Relaxed structures: amorphous Ti68Bi32 oxide

A learned potential made each cell by melting and quenching, and DFT then relaxed it at 0 K.

A cell of the glass, with its volume free (Bi12O66Ti24), relaxed in r2SCAN+rVV10:
102
Lattice="10.9744 0 0 0 10.9744 0 0 0 10.9744" pbc="T T T"
Ti 3.005 0.683 0.108
Ti 0.182 5.248 0.107
O 4.806 1.246 0.181
O 7.375 1.915 0.393
O 6.93 6.223 0.521
Ti 7.516 9.337 0.574
O 2.383 2.382 0.666
Ti 8.776 6.599 0.846
O 5.741 8.569 0.8
O 1.345 0.166 0.99
O 4.362 6.388 1.232
O 10.711 6.657 1.222
Ti 0.628 2.03 1.275
O 0.206 3.892 1.265
Bi 3.31 4.399 1.328
O 5.92 3.919 1.404
Bi 0.486 9.24 1.539
O 9.747 1.599 1.63
Ti 4.137 9.06 1.726
O 7.423 10.627 1.842
O 2.469 8.236 1.911
O 8.147 8.206 2.186
O 3.864 10.724 2.333
Bi 6.215 1.922 2.441
O 8.616 5.453 2.406
O 1.888 5.576 2.547
Bi 6.333 5.697 2.785
O 0.836 1.777 3.076
O 9.69 10.448 3.152
Ti 2.931 6.858 3.293
O 4.122 2.389 3.376
O 4.558 8.014 3.352
Ti 7.986 9.616 3.353
Bi 10.561 5.486 3.489
Ti 9.942 1.363 3.59
O 1.143 9.842 3.62
O 4.137 5.312 3.776
O 8.151 1.788 3.893
Bi 2.652 0.51 3.995
O 6.498 3.808 3.981
O 6.315 9.861 4.095
O 10.191 7.474 4.3
O 10.131 3.112 4.647
Ti 3.978 3.705 4.637
O 2.056 7.25 4.78
Ti 10.681 9.695 4.825
Ti 8.129 3.535 4.888
O 2.203 3.453 5.017
Ti 5.415 8.547 4.998
O 8.726 5.363 5.172
O 6.796 7.314 5.155
O 8.771 9.235 5.165
O 10.574 0.55 5.253
O 3.569 9.696 5.329
Ti 8.721 7.298 5.481
Ti 0.619 3.207 5.978
O 4.004 1.301 6.175
O 0.744 9.165 6.218
O 4.819 3.927 6.282
O 4.219 7.407 6.285
Ti 2.377 8.321 6.294
O 0.304 4.898 6.38
O 7.796 3.051 6.509
O 5.804 9.554 6.64
Ti 4.294 10.648 6.882
Bi 8.782 1.034 7.111
O 9.228 7.126 7.219
Bi 5.305 5.939 7.349
O 1.699 2.413 7.375
O 10.316 2.558 7.497
Bi 9.656 5.018 7.77
O 3.018 9.703 7.826
Bi 3.868 2.768 7.869
O 3.294 5.097 7.933
O 1.812 7.523 7.93
O 8.18 9.694 7.985
O 10.666 0.024 8.192
O 5.343 0.227 8.405
Ti 6.475 9.497 8.436
Ti 0.641 1.46 8.646
Bi 9.979 8.912 8.934
Ti 2.189 6.03 8.952
O 5.962 7.855 8.994
O 5.876 2.763 9.103
O 0.333 5.523 9.083
O 8.212 1.413 9.166
O 2.31 0.859 9.415
Ti 2.615 8.895 9.482
O 5.317 5.338 9.699
O 3.45 7.275 9.813
Ti 6.183 1.179 9.929
O 1.001 8.849 10.24
O 6.758 10.292 10.163
O 10.783 1.948 10.274
Bi 7.016 4.122 10.479
O 9.3 5.27 10.601
O 8.627 8.03 10.592
O 2.082 5.187 10.685
Ti 5.257 6.908 10.666
Ti 9.121 1.15 10.815
O 9.388 10.356 10.833
O 3.513 9.751 10.86

A cell of the glass, with its volume free (Bi12O66Ti24), relaxed in r2SCAN+rVV10:
102
Lattice="11.0704 0 0 0 11.0704 0 0 0 11.0704" pbc="T T T"
O 6.774 1.261 0.076
O 0.705 8.721 0.288
O 7.535 3.868 0.442
O 8.666 7.076 0.527
O 6.278 8.785 0.573
Bi 4.587 0.979 0.728
O 1.759 2.339 0.671
O 5.401 5.953 0.711
O 2.912 6.744 0.935
O 9.761 2.157 0.976
Ti 4.746 7.584 1.04
Ti 8.008 2.157 1.245
Bi 8.308 9.003 1.358
O 3.332 9.146 1.54
Ti 1.662 8.036 1.618
Bi 2.56 4.028 1.801
O 0.304 4.192 1.924
O 0.328 6.765 1.885
Bi 7.268 5.424 2.051
O 0.308 0.335 2.271
Ti 0.101 2.219 2.26
O 7.967 0.569 2.382
O 4.344 2.389 2.39
O 5.456 10.696 2.637
O 7.403 3.131 2.842
O 5.136 7.831 2.843
Ti 10.811 5.509 3.135
O 8.198 7.825 3.139
Ti 4.038 9.684 3.151
O 1.715 2.617 3.304
O 9.122 4.938 3.411
O 1.438 8.787 3.372
O 2.783 10.998 3.636
Ti 0.672 10.494 3.748
Ti 6.925 0.203 3.805
O 10.105 2.396 3.773
O 5.798 5.466 3.948
O 2.887 6.76 4.083
Bi 3.48 1.845 4.276
Ti 8.556 3.176 4.267
O 10.08 9.75 4.258
O 10.647 7.23 4.408
O 0.93 5.138 4.466
Ti 4.667 7.01 4.482
Ti 8.994 8.226 4.739
O 7.386 9.775 4.711
Ti 1.339 7.402 4.887
O 4.161 8.95 4.858
O 5.423 0.554 4.975
O 7.654 1.589 5.019
O 0.659 0.517 5.251
Ti 6.088 4.782 5.643
O 7.925 4.239 5.699
O 5.405 3.159 5.751
O 5.979 7.482 5.811
O 8.623 6.773 5.878
O 4.394 5.697 6.118
O 1.46 8.885 6.14
Bi 9.555 0.281 6.151
Bi 5.716 9.572 6.274
Ti 6.137 1.592 6.469
Bi 1.206 4.409 6.459
O 1.582 6.492 6.614
O 9.756 2.382 6.748
O 8.883 9.117 6.821
Bi 1.865 10.96 6.992
O 4.451 0.936 7.102
Ti 8.67 5.51 7.151
O 7.282 0.346 7.349
O 10.39 4.842 7.254
O 6.624 5.468 7.431
Ti 5.165 6.666 7.517
O 3.881 8.137 7.505
Ti 2.128 7.959 7.75
O 11.007 0.106 7.877
O 3.045 3.155 8.268
O 6.13 2.264 8.449
Ti 9.694 2.872 8.445
O 6.442 8.122 8.392
Ti 8.439 8.558 8.424
O 8.892 6.779 8.616
Ti 4.106 1.786 8.71
O 8.392 4.108 8.702
O 1.75 9.485 8.737
O 4.45 5.724 8.95
O 0.321 3.027 9.22
O 1.755 6.85 9.229
Ti 7.214 0.668 9.267
O 8.845 1.437 9.326
O 2.54 1.012 9.473
O 10.014 8.848 9.527
O 5.248 10.862 9.494
Bi 6.329 4.156 9.69
O 7.656 9.926 9.651
Ti 5.747 9.15 9.842
Ti 1.937 2.832 9.928
Bi 0.316 10.5 9.972
Ti 3.146 6.205 10.156
O 4.318 8.044 10.249
Bi 10.435 6.881 10.417
O 4.478 2.667 10.454
O 2.424 4.585 10.572

A cell of the glass, with its volume free (Bi12O66Ti24), relaxed in r2SCAN+rVV10:
102
Lattice="11.0702 0 0 0 11.0702 0 0 0 11.0702" pbc="T T T"
Ti 6.719 7.646 0.143
Ti 1.934 5.428 0.166
O 6.188 0.929 0.31
O 2.229 1.312 0.272
O 2.12 7.538 0.317
O 6.365 5.925 0.618
Ti 0.802 2.646 0.693
O 10.547 7.545 0.903
O 3.587 10.043 0.933
O 8.528 0.474 1.297
Ti 7.402 1.977 1.307
O 0.661 4.408 1.272
Bi 4.292 1.729 1.526
O 8.743 3.291 1.509
Ti 0.657 8.696 1.503
O 6.301 8.712 1.499
O 5.003 3.829 1.552
Bi 3.912 7.942 1.739
O 2.769 5.665 1.928
O 10.981 1.65 2.124
O 2.325 2.615 2.323
O 10.827 10.021 2.428
Ti 9.747 0.397 2.591
O 2.034 8.421 2.812
O 6.588 2.039 2.899
O 8.376 6.388 2.93
Bi 9.63 4.621 3.009
Ti 2.378 4.273 3.076
Bi 6.267 10.055 3.37
Bi 1.767 0.514 3.512
O 3.923 0.664 3.697
O 4.697 8.566 3.727
O 8.33 9.375 3.676
Bi 5.819 4.874 3.913
O 10.832 7.636 3.929
Ti 9.002 7.707 3.967
O 9.016 1.146 4.126
O 0.888 4.262 4.12
O 3.757 4.017 4.207
O 7.931 3.943 4.269
Ti 7.626 2.146 4.735
Ti 1.407 8.168 4.654
O 1.328 9.883 5.022
O 3.046 7.215 5.242
O 6.272 0.983 5.256
O 1.623 1.803 5.281
O 5.951 6.54 5.294
Bi 4.196 1.767 5.548
Ti 4.911 7.925 5.536
O 6.185 9.348 5.541
O 8.701 7.127 5.706
O 5.839 3.766 5.835
O 10.072 4.522 5.841
Ti 0.568 3.63 5.87
O 0.908 7.442 6.428
O 8.331 2.133 6.511
Bi 7.454 10.593 6.739
O 3.526 10.968 6.739
O 1.621 4.72 6.812
Ti 2.377 6.345 6.849
Bi 8.403 5.189 6.941
Bi 1.018 0.393 7.09
O 11 2.33 7.144
Bi 9.959 8.281 7.146
O 4.159 5.701 7.224
O 4.583 8.338 7.426
Ti 5.143 4.025 7.555
O 3.536 3.07 7.83
Ti 9.307 1.975 7.984
O 10.073 0.178 8.138
Ti 4.222 10.069 8.084
O 6.085 2.581 8.184
O 5.952 10.862 8.204
O 9.495 6.514 8.273
O 8.194 9.189 8.284
O 2.579 6.994 8.617
O 8.997 3.692 8.677
O 1.733 1.09 8.945
O 5.82 5.182 8.956
Ti 4.496 6.593 8.961
O 2.653 9.487 9.101
O 10.816 8.483 9.247
O 7.992 1.075 9.254
Ti 2.946 2.376 9.421
Ti 6.003 1.352 9.519
O 4.128 0.459 9.567
Ti 1.493 8.082 9.743
Bi 9.146 10.29 9.876
O 5.362 7.882 9.961
O 0.641 6.173 10.08
O 4.586 2.74 10.328
Ti 9.902 6.867 10.264
O 1.987 3.667 10.406
O 3.834 5.564 10.475
O 10.433 2.493 10.638
Ti 8.936 3.64 10.568
O 8.392 7.977 10.591
Ti 2.637 10.713 10.643
O 7.082 3.228 10.755
O 9.181 5.352 10.906
Ti 5.463 4.473 11.002
O 1.019 9.751 11.052

A cell of the glass, with its volume free (Bi10O63Ti24), relaxed in r2SCAN+rVV10:
97
Lattice="10.6792 0 0 0 10.6792 0 0 0 10.6792" pbc="T T T"
O 2.666 3.692 0.361
O 0.102 9.031 0.376
O 0.216 2.277 0.594
Bi 4.896 3.302 0.704
Bi 5.923 9.938 0.711
Ti 9.013 5.621 0.894
Ti 9.075 2.629 1.126
Ti 5.51 6.439 1.211
Bi 2.364 9.316 1.173
O 7.267 5.821 1.265
O 9.526 0.244 1.623
Ti 1.993 2.061 1.558
O 4.237 7.874 1.614
Ti 9.16 8.908 1.556
O 3.707 1.672 1.726
Bi 2.136 5.4 1.74
O 7.456 2.54 2.049
O 9.725 4.317 1.95
O 9.754 7.087 2.001
O 4.313 5.073 2.224
O 7.542 8.986 2.485
O 1.351 0.627 2.637
O 1.535 3.423 2.782
O 1.978 7.732 2.95
O 9.666 2.237 3.149
O 3.48 9.866 3.081
O 5.749 6.859 3.226
O 10.332 9.205 3.16
Ti 10.193 0.392 3.507
Ti 4.05 8.039 3.492
Ti 0.322 7.496 3.648
Ti 10.577 3.884 3.795
O 0.569 5.584 3.757
Ti 7.734 2.918 3.875
O 6.011 3.809 3.894
Ti 2.523 0.196 4.299
O 8.694 4.506 4.346
Ti 5.162 5.485 4.273
Ti 7.262 9.061 4.352
O 8.561 10.547 4.391
O 5.335 8.986 4.473
O 3.657 6.652 4.666
O 3.731 1.408 4.807
O 6.639 1.716 4.821
O 8.177 7.717 4.92
O 0.675 0.589 5.005
Ti 4.971 2.67 5.166
O 3.852 4.207 5.171
O 0.523 7.621 5.415
O 8.972 2.296 5.518
O 0.643 3.471 5.509
O 2.863 9.594 5.586
O 6.235 5.674 5.788
Bi 2.101 5.318 5.888
Ti 7.955 0.772 5.988
Bi 8.34 5.86 6.12
O 6.661 10.092 6.083
Ti 4.761 9.611 6.249
Ti 10.585 1.943 6.567
O 9.527 0.342 6.901
O 5.27 2.744 6.938
Bi 0.681 9.24 6.949
O 4.819 8.187 7.191
O 7.685 4.178 7.54
O 4.368 0.285 7.554
O 1.562 1.316 7.668
O 7.504 1.427 7.825
O 9.986 2.906 8.009
Bi 5.61 4.859 8
O 2.584 5.019 7.99
O 8.081 9.002 8.124
O 7.023 6.521 8.31
O 0.423 7.449 8.25
O 2.347 9.372 8.402
Ti 5.511 1.513 8.457
Ti 2.769 0.505 8.774
Ti 8.234 3.054 8.854
Ti 8.312 10.634 8.904
O 10.197 10.412 9.073
Bi 3.819 7.834 9.165
Bi 1.309 3.839 9.277
O 6.292 3.104 9.388
Ti 7.609 7.792 9.386
O 6.376 0.192 9.513
O 4.005 1.873 9.469
Ti 0.355 7.328 9.986
O 8.757 1.496 10.179
O 9.084 7.007 10.175
O 3.999 9.729 10.243
O 8.678 4.006 10.416
O 4.938 5.46 10.444
O 1.78 0.626 10.488
O 0.391 5.459 10.494
O 6.03 7.922 10.505
O 2.119 7.357 10.634
O 8.116 9.458 10.648
Ti 10.558 0.408 10.668

A cell of the glass, with its volume free (Bi12O66Ti24), relaxed in r2SCAN+rVV10:
102
Lattice="10.9153 0 0 0 10.9153 0 0 0 10.9153" pbc="T T T"
O 1.656 1.83 0.04
O 7.483 1.289 0.095
Ti 6.623 3.032 0.129
O 6.287 4.954 0.238
O 9.294 9.219 0.246
O 9.03 6.712 0.343
Ti 8.623 0.065 0.662
O 3.53 3.849 0.664
O 4.767 9.153 0.888
O 10.892 3.221 1.034
O 3.884 1.091 1.254
O 8.351 4.159 1.283
Ti 0.376 1.405 1.448
O 0.394 8.237 1.448
Ti 3.226 10.203 1.463
Bi 0.229 5.84 1.688
O 5.928 2.875 1.848
Ti 8.907 8.176 1.809
O 1.306 10.718 1.887
O 9.454 0.909 2.127
O 7.218 7.562 2.11
O 7.659 9.962 2.061
O 2.296 5.884 2.372
O 4.835 7.106 2.353
Bi 6.363 5.312 2.476
Ti 5.761 8.694 2.543
Ti 5.351 1.353 2.801
O 2.745 8.876 2.772
O 4.926 10.464 2.924
O 9.598 6.817 2.968
Bi 9.251 3.288 3.134
Bi 2.823 3.735 3.062
Ti 0.975 9.215 3.085
O 0.803 1.869 3.307
O 9.709 9.254 3.344
O 0.035 4.593 3.508
O 7.059 1.173 3.603
O 4.524 4.885 3.682
Ti 8.41 10.897 3.651
O 4.253 2.031 4.026
Bi 3.437 6.798 4.02
O 7.892 4.527 4.359
O 5.611 8.503 4.415
O 0.83 7.973 4.471
O 1.303 10.432 4.628
Ti 9.691 7.673 4.701
O 9.689 0.806 4.754
O 2.256 4.695 4.972
Ti 0.564 1.355 5.055
O 7.942 7.314 5.179
O 7.882 10.106 5.324
Ti 0.488 4.683 5.503
Bi 3.883 0.389 5.628
O 10.783 3.009 5.598
O 10.116 6.094 5.609
Ti 8.07 5.49 5.843
Ti 6.568 8.906 5.909
Ti 0.922 9.194 6.092
O 10.041 8.879 6.201
O 2.108 1.713 6.32
Ti 9.152 0.077 6.637
O 6.403 5.384 6.618
O 4.351 7.225 6.691
O 5.615 10.265 6.715
O 0.126 0.142 6.834
O 1.556 7.593 6.866
O 4.668 1.882 7.019
O 2.611 9.819 7.071
O 8.613 1.757 7.21
Bi 3.385 3.825 7.21
O 8.976 4.556 7.184
O 1.21 4.772 7.314
O 6.88 7.976 7.467
Ti 3.215 8.1 7.721
Ti 5.842 6.395 8.005
O 8.462 10.267 8.084
Bi 6.144 0.985 8.292
Ti 9.142 3.19 8.302
Bi 1.546 0.861 8.367
Bi 0.512 6.392 8.535
O 4.497 5.192 8.736
O 10.872 2.388 8.766
O 2.62 2.85 9.02
O 2.413 7.126 9.139
O 4.734 7.895 9.101
Bi 8.482 8.356 9.06
O 7.301 6.211 9.198
O 0.229 8.918 9.286
O 4.508 10.886 9.311
O 7.739 3.411 9.476
O 9.954 4.511 9.754
O 5.252 2.468 9.948
Ti 5.17 9.379 10.043
O 6.942 9.484 10.073
Ti 0.675 3.438 10.189
O 1.502 5.097 10.28
Ti 8.277 5.236 10.539
Bi 3.625 5.942 10.588
Ti 3.556 2.323 10.734
O 2.414 9.718 10.813
O 10.477 0.376 10.873
Ti 0.468 9.524 10.886
